Relaxed structures from a DFT study of CH3C(CH2)N adsorbed on Al-terminated Al3Ta(110)

They can include metastable forms and reference structures, such as a clean host or a free molecule. Learned potentials proposed many of the starting structures, and made any amorphous part.

A slab (Al66C3H5NTa18), relaxed in rev-vdW-DF2 with the first 48 atoms held:
93
Lattice="10.8783 0 0 -2.7196 12.8247 0 0 0 25" pbc="T T F"
Al 1.36 2.138 6
Al 4.079 2.138 6
Al 6.799 2.138 6
Al 9.518 2.138 6
Al -1.36 6.412 6
Al 1.36 6.412 6
Al 4.079 6.412 6
Al 6.799 6.412 6
Al -1.36 10.687 6
Al 1.36 10.687 6
Al 4.079 10.687 6
Al 6.799 10.687 6
Al 0 0 7.36
Ta 2.72 0 7.36
Al 5.439 0 7.36
Ta 8.159 0 7.36
Ta 0 4.275 7.36
Al 2.72 4.275 7.36
Ta 5.439 4.275 7.36
Al 8.159 4.275 7.36
Al 0 8.55 7.36
Ta 2.72 8.55 7.36
Al 5.439 8.55 7.36
Ta 8.159 8.55 7.36
Al 1.36 2.138 8.72
Al 4.079 2.138 8.72
Al 6.799 2.138 8.72
Al 9.518 2.138 8.72
Al -1.36 6.412 8.72
Al 1.36 6.412 8.72
Al 4.079 6.412 8.72
Al 6.799 6.412 8.72
Al -1.36 10.687 8.72
Al 1.36 10.687 8.72
Al 4.079 10.687 8.72
Al 6.799 10.687 8.72
Ta 0 0 10.079
Al 2.72 0 10.079
Ta 5.439 0 10.079
Al 8.159 0 10.079
Al 0 4.275 10.079
Ta 2.72 4.275 10.079
Al 5.439 4.275 10.079
Ta 8.159 4.275 10.079
Ta 0 8.55 10.079
Al 2.72 8.55 10.079
Ta 5.439 8.55 10.079
Al 8.159 8.55 10.079
Al 1.353 2.144 11.436
Al 4.074 2.135 11.41
Al 6.804 2.134 11.411
Al 9.527 2.142 11.439
Al -1.358 6.405 11.411
Al 1.357 6.405 11.416
Al 4.079 6.413 11.409
Al 6.798 6.414 11.411
Al -1.357 10.683 11.411
Al 1.362 10.683 11.409
Al 4.078 10.682 11.411
Al 6.797 10.683 11.41
Ta -0.004 4.249 12.84
Ta 5.441 4.292 12.773
Ta 2.716 8.542 12.788
Ta 8.162 8.553 12.793
Ta 0.001 12.814 12.783
Ta 5.44 12.816 12.784
Al 8.159 12.805 12.941
Al 2.738 4.271 12.982
Al 8.14 4.27 12.98
Al 0.003 8.541 13.01
Al 5.437 8.546 13.001
Al 2.722 12.82 13.001
Al 4.123 2.146 14.047
Al 6.766 2.148 14.05
Al 4.078 6.409 14.05
Al 6.8 6.414 14.05
Al 9.515 6.412 14.049
Al 1.361 10.681 14.045
Al 4.081 10.684 14.047
Al 1.494 2.084 14.082
Al 9.398 2.089 14.089
Al 1.363 6.399 14.068
Al -1.353 10.679 14.056
Al 6.793 10.681 14.057
N 0.012 2.922 14.879
H 8.935 4.356 16.141
C 0.059 3.55 16.151
H 2.187 3.723 16.274
C 1.216 3.899 16.749
C 9.609 3.789 16.811
H 9.11 2.83 17.034
H 9.716 4.348 17.75
H 1.219 4.373 17.73

A slab (Al66C3H5NTa18), relaxed in rev-vdW-DF2 with the first 48 atoms held:
93
Lattice="10.8783 0 0 -2.7196 12.8247 0 0 0 25" pbc="T T F"
Al 1.36 2.138 6
Al 4.079 2.138 6
Al 6.799 2.138 6
Al 9.518 2.138 6
Al -1.36 6.412 6
Al 1.36 6.412 6
Al 4.079 6.412 6
Al 6.799 6.412 6
Al -1.36 10.687 6
Al 1.36 10.687 6
Al 4.079 10.687 6
Al 6.799 10.687 6
Al 0 0 7.36
Ta 2.72 0 7.36
Al 5.439 0 7.36
Ta 8.159 0 7.36
Ta 0 4.275 7.36
Al 2.72 4.275 7.36
Ta 5.439 4.275 7.36
Al 8.159 4.275 7.36
Al 0 8.55 7.36
Ta 2.72 8.55 7.36
Al 5.439 8.55 7.36
Ta 8.159 8.55 7.36
Al 1.36 2.138 8.72
Al 4.079 2.138 8.72
Al 6.799 2.138 8.72
Al 9.518 2.138 8.72
Al -1.36 6.412 8.72
Al 1.36 6.412 8.72
Al 4.079 6.412 8.72
Al 6.799 6.412 8.72
Al -1.36 10.687 8.72
Al 1.36 10.687 8.72
Al 4.079 10.687 8.72
Al 6.799 10.687 8.72
Ta 0 0 10.079
Al 2.72 0 10.079
Ta 5.439 0 10.079
Al 8.159 0 10.079
Al 0 4.275 10.079
Ta 2.72 4.275 10.079
Al 5.439 4.275 10.079
Ta 8.159 4.275 10.079
Ta 0 8.55 10.079
Al 2.72 8.55 10.079
Ta 5.439 8.55 10.079
Al 8.159 8.55 10.079
Al 1.353 2.141 11.424
Al 4.074 2.134 11.413
Al 6.805 2.13 11.416
Al 9.524 2.138 11.44
Al -1.356 6.404 11.381
Al 4.073 6.421 11.397
Al 6.795 6.415 11.406
Al -1.354 10.681 11.416
Al 1.363 10.673 11.417
Al 4.08 10.682 11.419
Al 6.799 10.689 11.411
Al 1.354 6.404 11.481
Ta -0.03 4.267 12.752
Ta 5.438 4.293 12.763
Ta 2.725 8.53 12.815
Ta 8.163 8.555 12.792
Ta 0.002 12.817 12.793
Ta 5.444 12.82 12.8
Al 2.722 4.294 12.912
Al 0.004 0.017 12.984
Al 8.131 4.266 12.961
Al 5.442 8.55 13.002
Al 2.723 12.822 13.008
Al 0.019 8.502 13.082
Al 4.121 2.164 14.049
Al 4.081 6.411 14.023
Al 6.791 6.408 14.041
Al 9.492 6.409 13.981
Al 1.498 2.144 14.067
Al 6.781 2.151 14.058
Al 9.435 2.151 14.106
Al -1.354 10.681 14.053
Al 1.36 10.68 14.056
Al 4.081 10.679 14.054
Al 6.798 10.686 14.057
Al 1.336 6.225 14.325
N 0.062 3.047 14.941
C 0.113 4.112 15.786
H 2.248 4.361 15.927
H 8.828 4.164 16.027
C 1.295 4.892 16.07
C 9.748 4.435 16.57
H 9.705 5.492 16.872
H 1.254 5.442 17.017
H 9.779 3.833 17.497

A slab (Al66C3H5NTa18), relaxed in rev-vdW-DF2 with the first 48 atoms held:
93
Lattice="10.8783 0 0 -2.7196 12.8247 0 0 0 25" pbc="T T F"
Al 1.36 2.138 6
Al 4.079 2.138 6
Al 6.799 2.138 6
Al 9.518 2.138 6
Al -1.36 6.412 6
Al 1.36 6.412 6
Al 4.079 6.412 6
Al 6.799 6.412 6
Al -1.36 10.687 6
Al 1.36 10.687 6
Al 4.079 10.687 6
Al 6.799 10.687 6
Al 0 0 7.36
Ta 2.72 0 7.36
Al 5.439 0 7.36
Ta 8.159 0 7.36
Ta 0 4.275 7.36
Al 2.72 4.275 7.36
Ta 5.439 4.275 7.36
Al 8.159 4.275 7.36
Al 0 8.55 7.36
Ta 2.72 8.55 7.36
Al 5.439 8.55 7.36
Ta 8.159 8.55 7.36
Al 1.36 2.138 8.72
Al 4.079 2.138 8.72
Al 6.799 2.138 8.72
Al 9.518 2.138 8.72
Al -1.36 6.412 8.72
Al 1.36 6.412 8.72
Al 4.079 6.412 8.72
Al 6.799 6.412 8.72
Al -1.36 10.687 8.72
Al 1.36 10.687 8.72
Al 4.079 10.687 8.72
Al 6.799 10.687 8.72
Ta 0 0 10.079
Al 2.72 0 10.079
Ta 5.439 0 10.079
Al 8.159 0 10.079
Al 0 4.275 10.079
Ta 2.72 4.275 10.079
Al 5.439 4.275 10.079
Ta 8.159 4.275 10.079
Ta 0 8.55 10.079
Al 2.72 8.55 10.079
Ta 5.439 8.55 10.079
Al 8.159 8.55 10.079
Al 1.351 2.145 11.433
Al 4.073 2.135 11.416
Al 6.805 2.135 11.416
Al 9.528 2.144 11.434
Al -1.358 6.404 11.41
Al 1.358 6.403 11.41
Al 4.079 6.414 11.408
Al 6.799 6.415 11.411
Al -1.357 10.683 11.409
Al 1.361 10.685 11.408
Al 4.078 10.683 11.41
Al 6.796 10.681 11.409
Ta 5.441 4.295 12.772
Ta 2.717 8.545 12.784
Ta 8.161 8.552 12.793
Ta 0 12.81 12.779
Ta 5.438 12.812 12.78
Ta 0 4.252 12.876
Al 8.158 12.79 12.929
Al 2.741 4.271 12.998
Al 8.138 4.272 12.997
Al 0.002 8.546 13.005
Al 5.437 8.549 12.997
Al 2.72 12.823 13.004
Al 1.37 6.415 14.044
Al 4.082 6.416 14.046
Al 6.795 6.418 14.048
Al 9.51 6.417 14.044
Al 1.361 10.681 14.044
Al 4.079 10.684 14.046
Al 1.492 2.075 14.062
Al 4.119 2.148 14.059
Al 6.76 2.149 14.06
Al 9.388 2.075 14.064
Al -1.353 10.677 14.056
Al 6.79 10.68 14.059
N 0.001 2.912 14.853
H -0.015 5.308 16.208
C 0.003 3.18 16.251
C -0.006 4.401 16.812
H 0.911 1.32 16.883
H 10.02 1.296 16.88
C 0.017 1.931 17.102
H -0.005 4.512 17.895
H 0.013 2.171 18.172

A slab (Al66C3H5NTa18), relaxed in rev-vdW-DF2 with the first 48 atoms held:
93
Lattice="10.8783 0 0 -2.7196 12.8247 0 0 0 25" pbc="T T F"
Al 1.36 2.138 6
Al 4.079 2.138 6
Al 6.799 2.138 6
Al 9.518 2.138 6
Al -1.36 6.412 6
Al 1.36 6.412 6
Al 4.079 6.412 6
Al 6.799 6.412 6
Al -1.36 10.687 6
Al 1.36 10.687 6
Al 4.079 10.687 6
Al 6.799 10.687 6
Al 0 0 7.36
Ta 2.72 0 7.36
Al 5.439 0 7.36
Ta 8.159 0 7.36
Ta 0 4.275 7.36
Al 2.72 4.275 7.36
Ta 5.439 4.275 7.36
Al 8.159 4.275 7.36
Al 0 8.55 7.36
Ta 2.72 8.55 7.36
Al 5.439 8.55 7.36
Ta 8.159 8.55 7.36
Al 1.36 2.138 8.72
Al 4.079 2.138 8.72
Al 6.799 2.138 8.72
Al 9.518 2.138 8.72
Al -1.36 6.412 8.72
Al 1.36 6.412 8.72
Al 4.079 6.412 8.72
Al 6.799 6.412 8.72
Al -1.36 10.687 8.72
Al 1.36 10.687 8.72
Al 4.079 10.687 8.72
Al 6.799 10.687 8.72
Ta 0 0 10.079
Al 2.72 0 10.079
Ta 5.439 0 10.079
Al 8.159 0 10.079
Al 0 4.275 10.079
Ta 2.72 4.275 10.079
Al 5.439 4.275 10.079
Ta 8.159 4.275 10.079
Ta 0 8.55 10.079
Al 2.72 8.55 10.079
Ta 5.439 8.55 10.079
Al 8.159 8.55 10.079
Al 1.359 2.136 11.404
Al 6.801 2.141 11.382
Al 9.521 2.141 11.407
Al -1.355 6.415 11.41
Al 1.367 6.413 11.416
Al 4.084 6.407 11.421
Al 6.8 6.407 11.418
Al -1.361 10.683 11.415
Al 1.361 10.694 11.447
Al 6.794 10.687 11.415
Al 4.074 2.135 11.476
Al 4.072 10.7 11.462
Ta -0.039 12.815 12.718
Ta 8.175 0.013 12.76
Ta 5.457 4.238 12.818
Ta 0.014 4.279 12.793
Ta 8.158 8.537 12.795
Ta 2.721 8.554 12.781
Al 5.43 0.011 12.855
Al 8.176 4.279 12.977
Al 0.008 8.569 13.029
Al 5.433 8.553 13.026
Al 8.151 12.815 12.989
Al 2.744 4.215 13.062
Al 1.37 2.103 14.028
Al 6.829 2.137 14.003
Al 9.546 2.13 14.041
Al -1.352 6.412 14.05
Al 1.383 6.417 14.049
Al 4.079 6.405 14.064
Al 6.79 6.396 14.056
Al -1.381 10.713 14.053
Al 6.8 10.708 14.057
Al 1.332 10.748 14.175
Al 4.065 10.693 14.218
Al 4.104 1.884 14.331
N 2.689 11.434 15.352
H 3.318 0.177 16.091
C 2.699 12.542 16.095
C 4.31 0.621 16.216
H 4.862 12.575 16.287
C 6.685 0.076 16.833
H 6.757 1.153 17.041
H 4.369 1.322 17.057
H 3.953 12.377 17.805

A slab (Al66C3H5NTa18), relaxed in rev-vdW-DF2 with the first 48 atoms held:
93
Lattice="10.8783 0 0 -2.7196 12.8247 0 0 0 25" pbc="T T F"
Al 1.36 2.138 6
Al 4.079 2.138 6
Al 6.799 2.138 6
Al 9.518 2.138 6
Al -1.36 6.412 6
Al 1.36 6.412 6
Al 4.079 6.412 6
Al 6.799 6.412 6
Al -1.36 10.687 6
Al 1.36 10.687 6
Al 4.079 10.687 6
Al 6.799 10.687 6
Al 0 0 7.36
Ta 2.72 0 7.36
Al 5.439 0 7.36
Ta 8.159 0 7.36
Ta 0 4.275 7.36
Al 2.72 4.275 7.36
Ta 5.439 4.275 7.36
Al 8.159 4.275 7.36
Al 0 8.55 7.36
Ta 2.72 8.55 7.36
Al 5.439 8.55 7.36
Ta 8.159 8.55 7.36
Al 1.36 2.138 8.72
Al 4.079 2.138 8.72
Al 6.799 2.138 8.72
Al 9.518 2.138 8.72
Al -1.36 6.412 8.72
Al 1.36 6.412 8.72
Al 4.079 6.412 8.72
Al 6.799 6.412 8.72
Al -1.36 10.687 8.72
Al 1.36 10.687 8.72
Al 4.079 10.687 8.72
Al 6.799 10.687 8.72
Ta 0 0 10.079
Al 2.72 0 10.079
Ta 5.439 0 10.079
Al 8.159 0 10.079
Al 0 4.275 10.079
Ta 2.72 4.275 10.079
Al 5.439 4.275 10.079
Ta 8.159 4.275 10.079
Ta 0 8.55 10.079
Al 2.72 8.55 10.079
Ta 5.439 8.55 10.079
Al 8.159 8.55 10.079
Al 1.353 2.141 11.424
Al 4.074 2.133 11.413
Al 6.805 2.13 11.416
Al 9.524 2.138 11.44
Al -1.356 6.404 11.382
Al 4.073 6.421 11.398
Al 6.795 6.415 11.406
Al -1.354 10.68 11.416
Al 1.363 10.673 11.416
Al 4.08 10.682 11.419
Al 6.799 10.689 11.411
Al 1.354 6.404 11.481
Ta -0.029 4.266 12.751
Ta 5.438 4.293 12.764
Ta 2.725 8.53 12.815
Ta 8.164 8.555 12.792
Ta 0.002 12.817 12.793
Ta 5.444 12.82 12.8
Al 2.722 4.293 12.912
Al 0.004 0.017 12.984
Al 8.131 4.266 12.961
Al 5.442 8.55 13.002
Al 2.723 12.822 13.008
Al 0.019 8.502 13.082
Al 4.121 2.164 14.049
Al 4.081 6.411 14.024
Al 6.792 6.408 14.041
Al 9.492 6.409 13.982
Al 1.498 2.143 14.067
Al 6.781 2.151 14.058
Al 9.436 2.152 14.107
Al -1.354 10.681 14.053
Al 1.36 10.68 14.056
Al 4.081 10.679 14.054
Al 6.799 10.685 14.057
Al 1.335 6.223 14.325
N 0.063 3.047 14.94
C 0.117 4.106 15.793
H 2.252 4.357 15.926
H 8.832 4.178 16.026
C 1.299 4.884 16.075
C 9.753 4.427 16.579
H -1.157 5.478 16.9
H 1.259 5.436 17.02
H 9.77 3.805 17.493
